Relaxed structures from a DFT study of pyrrole adsorbed on bare anatase TiO2(101)

They can include metastable forms and reference structures, such as a clean host or a free molecule. Learned potentials proposed many of the starting structures, and made any amorphous part.

A slab (C4H5NO96Ti48), relaxed in r2SCAN+rVV10 with the first 36 atoms held:
154
Lattice="11.3252 0 0 0 10.2475 0 0 0 34" pbc="T T F"
O 3.773 1.525 5
O 7.548 1.525 5
O 11.323 1.525 5
O 1.885 6.649 5
O 5.661 6.649 5
O 9.436 6.649 5
O 1.886 3.627 5.66
O 5.661 3.627 5.66
O 9.436 3.627 5.66
O 3.773 8.751 5.66
O 7.548 8.751 5.66
O 11.323 8.751 5.66
Ti 3.774 3.12 5.878
Ti 7.549 3.12 5.878
Ti 11.324 3.12 5.878
Ti 1.886 8.243 5.878
Ti 5.661 8.243 5.878
Ti 9.436 8.243 5.878
Ti 3.773 0.345 6.408
Ti 7.548 0.345 6.408
Ti 11.323 0.345 6.408
O 3.773 5.083 6.402
O 7.548 5.083 6.402
O 11.323 5.083 6.402
Ti 1.885 5.469 6.408
Ti 5.66 5.469 6.408
Ti 9.435 5.469 6.408
O 1.886 10.207 6.402
O 5.661 10.207 6.402
O 9.436 10.207 6.402
O 3.773 2.171 7.378
O 7.549 2.171 7.378
O 11.324 2.171 7.378
O 1.886 7.295 7.378
O 5.661 7.295 7.378
O 9.436 7.295 7.378
O 1.886 5.037 8.456
O 5.66 5.039 8.451
O 9.436 5.039 8.451
O 3.773 10.165 8.45
O 7.548 10.165 8.45
O 11.323 10.165 8.451
Ti 3.774 1.671 9.32
Ti 7.549 1.671 9.321
Ti 11.324 1.67 9.321
Ti 1.885 6.783 9.318
Ti 5.661 6.793 9.321
Ti 9.436 6.793 9.322
O 1.886 2.069 9.371
O 5.661 2.071 9.369
O 9.436 2.071 9.37
O -0.001 7.191 9.372
O 3.772 7.191 9.372
O 7.548 7.193 9.371
O 3.774 3.564 9.948
O 7.549 3.565 9.947
O 11.324 3.564 9.947
O 1.885 8.688 9.939
O 5.66 8.688 9.94
O 9.436 8.688 9.94
Ti 1.886 3.943 10.008
Ti 5.661 3.951 9.992
Ti 9.436 3.951 9.992
Ti 0.001 9.074 9.99
Ti 3.77 9.073 9.987
Ti 7.548 9.075 9.989
O 0.001 0.612 10.845
O 3.772 0.612 10.844
O 7.549 0.61 10.843
O 1.884 5.727 10.847
O 5.662 5.732 10.844
O 9.435 5.732 10.844
O 1.886 3.515 11.978
O 5.657 3.526 11.963
O 9.441 3.527 11.963
O 3.773 8.658 11.952
O 7.549 8.655 11.957
O 11.322 8.656 11.956
Ti 0 0.194 12.81
Ti 3.773 0.197 12.806
Ti 7.549 0.192 12.81
Ti 1.883 5.294 12.805
Ti 5.662 5.311 12.812
Ti 9.435 5.312 12.814
O 1.887 0.577 12.868
O 5.661 0.58 12.857
O 9.437 0.579 12.859
O 3.772 5.694 12.857
O 7.548 5.698 12.86
O 11.323 5.694 12.863
O 7.549 2.07 13.437
O 1.884 7.192 13.421
O 5.661 7.192 13.426
O 9.435 7.193 13.427
O -0.001 2.065 13.46
O 3.775 2.065 13.46
Ti 1.886 2.456 13.542
Ti 5.663 2.471 13.491
Ti 9.436 2.472 13.49
Ti 0.002 7.591 13.475
Ti 3.768 7.586 13.464
Ti 7.548 7.595 13.48
O 0 9.35 14.346
O 3.777 9.347 14.343
O 7.546 9.351 14.348
O 1.884 4.226 14.356
O 5.664 4.228 14.353
O 9.43 4.227 14.353
O 5.679 1.981 15.439
O 9.425 1.981 15.439
O 3.766 7.105 15.403
O 7.552 7.104 15.428
O 11.317 7.109 15.421
O 1.889 1.969 15.49
Ti 1.878 3.813 16.378
Ti 5.663 3.81 16.396
Ti 9.438 3.812 16.399
O 3.777 4.199 16.385
O 7.551 4.202 16.397
O 11.314 4.217 16.377
Ti 7.548 8.936 16.391
Ti 0.007 8.953 16.374
Ti 3.766 8.952 16.352
O 1.887 9.342 16.385
O 5.662 9.329 16.383
O 9.434 9.329 16.378
Ti 5.662 1.037 16.943
Ti 9.432 1.032 16.938
Ti 3.771 6.15 16.893
Ti 7.549 6.158 16.927
Ti 11.322 6.167 16.919
O 3.784 0.536 17.13
Ti 1.891 1.047 17.074
O 1.885 5.672 17.135
O 5.662 5.654 17.147
O 7.549 0.521 17.18
O 11.312 0.527 17.174
O 9.434 5.659 17.161
O 5.662 2.641 17.813
O 9.446 2.636 17.812
O 1.854 2.717 17.821
O 3.793 7.746 17.775
O 0.009 7.772 17.795
O 7.539 7.76 17.804
H 1.567 8.785 19.253
C 2.165 9.619 19.586
H 0.846 1.125 19.736
H 3.998 8.638 19.674
C 1.837 0.702 19.797
N 3.474 9.464 19.918
C 4.007 0.415 20.311
C 3.013 1.358 20.259
H 3.114 2.403 20.497
H 5.045 0.497 20.592

A slab (C4H5NO96Ti48), relaxed in r2SCAN+rVV10 with the first 36 atoms held:
154
Lattice="11.3252 0 0 0 10.2475 0 0 0 34" pbc="T T F"
O 3.773 1.525 5
O 7.548 1.525 5
O 11.323 1.525 5
O 1.885 6.649 5
O 5.661 6.649 5
O 9.436 6.649 5
O 1.886 3.627 5.66
O 5.661 3.627 5.66
O 9.436 3.627 5.66
O 3.773 8.751 5.66
O 7.548 8.751 5.66
O 11.323 8.751 5.66
Ti 3.774 3.12 5.878
Ti 7.549 3.12 5.878
Ti 11.324 3.12 5.878
Ti 1.886 8.243 5.878
Ti 5.661 8.243 5.878
Ti 9.436 8.243 5.878
Ti 3.773 0.345 6.408
Ti 7.548 0.345 6.408
Ti 11.323 0.345 6.408
O 3.773 5.083 6.402
O 7.548 5.083 6.402
O 11.323 5.083 6.402
Ti 1.885 5.469 6.408
Ti 5.66 5.469 6.408
Ti 9.435 5.469 6.408
O 1.886 10.207 6.402
O 5.661 10.207 6.402
O 9.436 10.207 6.402
O 3.773 2.171 7.378
O 7.549 2.171 7.378
O 11.324 2.171 7.378
O 1.886 7.295 7.378
O 5.661 7.295 7.378
O 9.436 7.295 7.378
O 3.773 10.165 8.45
O 1.885 5.039 8.451
O 5.661 5.039 8.451
O 9.436 5.036 8.457
O 7.548 10.165 8.452
O 11.323 10.165 8.45
Ti 3.773 1.671 9.321
Ti 7.549 1.671 9.32
Ti 11.323 1.671 9.321
Ti 1.885 6.793 9.322
Ti 5.66 6.793 9.322
Ti 9.435 6.782 9.319
O 1.886 2.071 9.37
O 5.661 2.07 9.37
O 9.435 2.069 9.371
O 3.773 7.192 9.37
O 7.549 7.191 9.372
O 11.322 7.191 9.372
O 3.773 3.565 9.947
O 7.548 3.564 9.948
O 11.323 3.564 9.948
O 1.885 8.688 9.939
O 5.661 8.688 9.94
O 9.435 8.688 9.939
Ti 9.436 3.944 10.01
Ti 1.885 3.951 9.992
Ti 5.661 3.952 9.991
Ti 3.772 9.074 9.987
Ti 7.551 9.072 9.988
Ti 11.32 9.073 9.987
O 3.773 0.609 10.842
O 7.551 0.611 10.846
O 11.32 0.611 10.844
O 1.887 5.732 10.844
O 5.659 5.732 10.844
O 9.434 5.727 10.848
O 1.88 3.526 11.963
O 5.666 3.528 11.961
O 9.435 3.516 11.982
O 3.772 8.653 11.955
O 7.546 8.655 11.956
O 11.322 8.656 11.951
Ti 3.772 0.189 12.809
Ti 7.551 0.195 12.806
Ti 11.322 0.193 12.808
Ti 1.885 5.31 12.814
Ti 5.658 5.311 12.814
Ti 9.434 5.291 12.811
O 1.885 0.576 12.86
O 5.662 0.577 12.86
O 9.435 0.577 12.87
O 3.772 5.695 12.86
O 7.547 5.694 12.861
O 11.321 5.693 12.857
O 3.772 2.07 13.427
O 1.885 7.192 13.426
O 5.659 7.192 13.428
O 9.433 7.191 13.424
O 7.548 2.063 13.462
O 11.324 2.064 13.46
Ti 1.886 2.469 13.489
Ti 5.659 2.47 13.484
Ti 9.437 2.457 13.548
Ti 3.771 7.593 13.478
Ti 7.552 7.586 13.471
Ti 11.317 7.587 13.466
O 3.773 9.346 14.346
O 7.552 9.345 14.347
O 11.319 9.344 14.341
O 1.887 4.225 14.355
O 5.657 4.227 14.353
O 9.433 4.23 14.361
O 1.91 1.977 15.437
O 5.632 1.983 15.428
O 3.772 7.095 15.428
O 7.539 7.104 15.424
O 11.318 7.098 15.404
O 9.443 1.979 15.492
Ti 1.883 3.802 16.398
Ti 5.662 3.808 16.397
Ti 9.429 3.801 16.393
O -0.001 4.192 16.392
O 3.775 4.194 16.403
O 7.541 4.215 16.385
Ti 3.769 8.922 16.39
Ti 11.321 8.938 16.363
Ti 7.554 8.955 16.356
O 1.888 9.319 16.373
O 5.656 9.314 16.377
O 9.436 9.339 16.398
Ti 1.892 1.025 16.936
Ti 5.648 1.026 16.919
Ti 3.771 6.149 16.928
Ti 11.32 6.15 16.9
Ti 7.548 6.163 16.922
O 0.015 0.529 17.128
O 7.526 0.528 17.123
Ti 9.454 1.03 17.07
O 1.884 5.647 17.149
O 9.435 5.667 17.148
O 3.772 0.511 17.174
O 5.661 5.655 17.162
O 1.878 2.628 17.812
O 5.676 2.624 17.804
O 9.406 2.701 17.835
O 0.007 7.749 17.772
O 3.767 7.751 17.804
O 7.575 7.774 17.805
H 8.732 8.595 19.301
H 8.267 0.84 19.414
C 9.237 0.396 19.57
N 9.37 9.272 19.706
C 10.385 0.969 20.11
H 10.576 2.028 20.168
C 10.568 8.987 20.257
H 10.899 7.969 20.37
C 11.227 10.175 20.527
H 0.883 0.017 20.965

A slab (C4H5NO96Ti48), relaxed in r2SCAN+rVV10 with the first 36 atoms held:
154
Lattice="11.3252 0 0 0 10.2475 0 0 0 34" pbc="T T F"
O 3.773 1.525 5
O 7.548 1.525 5
O 11.323 1.525 5
O 1.885 6.649 5
O 5.661 6.649 5
O 9.436 6.649 5
O 1.886 3.627 5.66
O 5.661 3.627 5.66
O 9.436 3.627 5.66
O 3.773 8.751 5.66
O 7.548 8.751 5.66
O 11.323 8.751 5.66
Ti 3.774 3.12 5.878
Ti 7.549 3.12 5.878
Ti 11.324 3.12 5.878
Ti 1.886 8.243 5.878
Ti 5.661 8.243 5.878
Ti 9.436 8.243 5.878
Ti 3.773 0.345 6.408
Ti 7.548 0.345 6.408
Ti 11.323 0.345 6.408
O 3.773 5.083 6.402
O 7.548 5.083 6.402
O 11.323 5.083 6.402
Ti 1.885 5.469 6.408
Ti 5.66 5.469 6.408
Ti 9.435 5.469 6.408
O 1.886 10.207 6.402
O 5.661 10.207 6.402
O 9.436 10.207 6.402
O 3.773 2.171 7.378
O 7.549 2.171 7.378
O 11.324 2.171 7.378
O 1.886 7.295 7.378
O 5.661 7.295 7.378
O 9.436 7.295 7.378
O 11.323 10.165 8.449
O 1.886 5.039 8.451
O 5.66 5.036 8.457
O 9.434 5.039 8.451
O 3.773 10.165 8.452
O 7.548 10.165 8.45
Ti 3.773 1.671 9.32
Ti 7.548 1.67 9.321
Ti 11.323 1.67 9.32
Ti 1.885 6.793 9.322
Ti 5.66 6.782 9.319
Ti 9.435 6.792 9.322
O 1.886 2.07 9.37
O 5.66 2.069 9.371
O 9.436 2.07 9.37
O 3.774 7.191 9.372
O 7.547 7.19 9.372
O 11.323 7.192 9.369
O 3.773 3.564 9.948
O 7.548 3.564 9.948
O 11.323 3.564 9.947
O 1.886 8.688 9.939
O 5.66 8.688 9.939
O 9.435 8.688 9.939
Ti 5.66 3.944 10.011
Ti 1.886 3.951 9.991
Ti 9.435 3.951 9.992
Ti 3.776 9.072 9.988
Ti 7.545 9.073 9.987
Ti 11.322 9.074 9.987
O 3.776 0.611 10.846
O 7.545 0.611 10.844
O 11.323 0.608 10.842
O 1.884 5.732 10.844
O 5.659 5.727 10.848
O 9.437 5.731 10.844
O 1.891 3.527 11.961
O 5.66 3.515 11.982
O 9.429 3.526 11.963
O 3.771 8.654 11.956
O 7.547 8.656 11.951
O 11.323 8.652 11.955
Ti 3.775 0.195 12.806
Ti 7.546 0.193 12.808
Ti 11.322 0.189 12.808
Ti 1.883 5.311 12.814
Ti 5.659 5.29 12.811
Ti 9.435 5.309 12.814
O 1.887 0.576 12.86
O 5.66 0.577 12.871
O 9.434 0.576 12.86
O 3.772 5.693 12.861
O 7.546 5.692 12.857
O 11.322 5.695 12.86
O 11.322 2.07 13.426
O 1.884 7.191 13.428
O 5.658 7.191 13.424
O 9.434 7.191 13.426
O 3.773 2.063 13.462
O 7.548 2.063 13.461
Ti 1.884 2.47 13.484
Ti 5.661 2.457 13.549
Ti 9.436 2.469 13.489
Ti 3.777 7.586 13.47
Ti 7.542 7.586 13.466
Ti 11.321 7.593 13.477
O 3.777 9.344 14.347
O 7.544 9.344 14.341
O 11.322 9.346 14.345
O 1.882 4.227 14.353
O 5.658 4.23 14.362
O 9.437 4.225 14.355
O 1.857 1.982 15.428
O 9.46 1.977 15.437
O 3.765 7.103 15.423
O 7.542 7.098 15.404
O 11.322 7.095 15.427
O 5.665 1.978 15.493
Ti 1.887 3.807 16.397
Ti 5.654 3.8 16.395
Ti 9.433 3.802 16.398
O 0 4.193 16.403
O 3.766 4.213 16.386
O 7.549 4.192 16.392
Ti 7.545 8.938 16.363
Ti 11.319 8.921 16.39
Ti 3.777 8.954 16.354
O 1.88 9.313 16.375
O 5.66 9.338 16.398
O 9.438 9.318 16.373
Ti 1.872 1.025 16.919
Ti 9.442 1.025 16.935
Ti 7.545 6.149 16.901
Ti 11.321 6.149 16.927
Ti 3.773 6.162 16.922
O 3.75 0.527 17.123
O 7.565 0.528 17.127
Ti 5.678 1.029 17.071
O 9.434 5.647 17.149
O 5.659 5.667 17.149
O 11.322 0.511 17.174
O 1.885 5.654 17.161
O 1.9 2.623 17.804
O 9.428 2.627 17.812
O 5.634 2.699 17.837
O 7.558 7.749 17.772
O 3.795 7.773 17.804
O 11.318 7.75 17.803
H 4.911 8.605 19.301
H 4.492 0.859 19.415
C 5.454 0.396 19.571
N 5.56 9.27 19.709
C 6.612 0.948 20.112
H 6.823 2.003 20.169
C 6.752 8.962 20.261
H 7.063 7.938 20.376
C 7.434 10.138 20.531
H 8.415 10.209 20.97
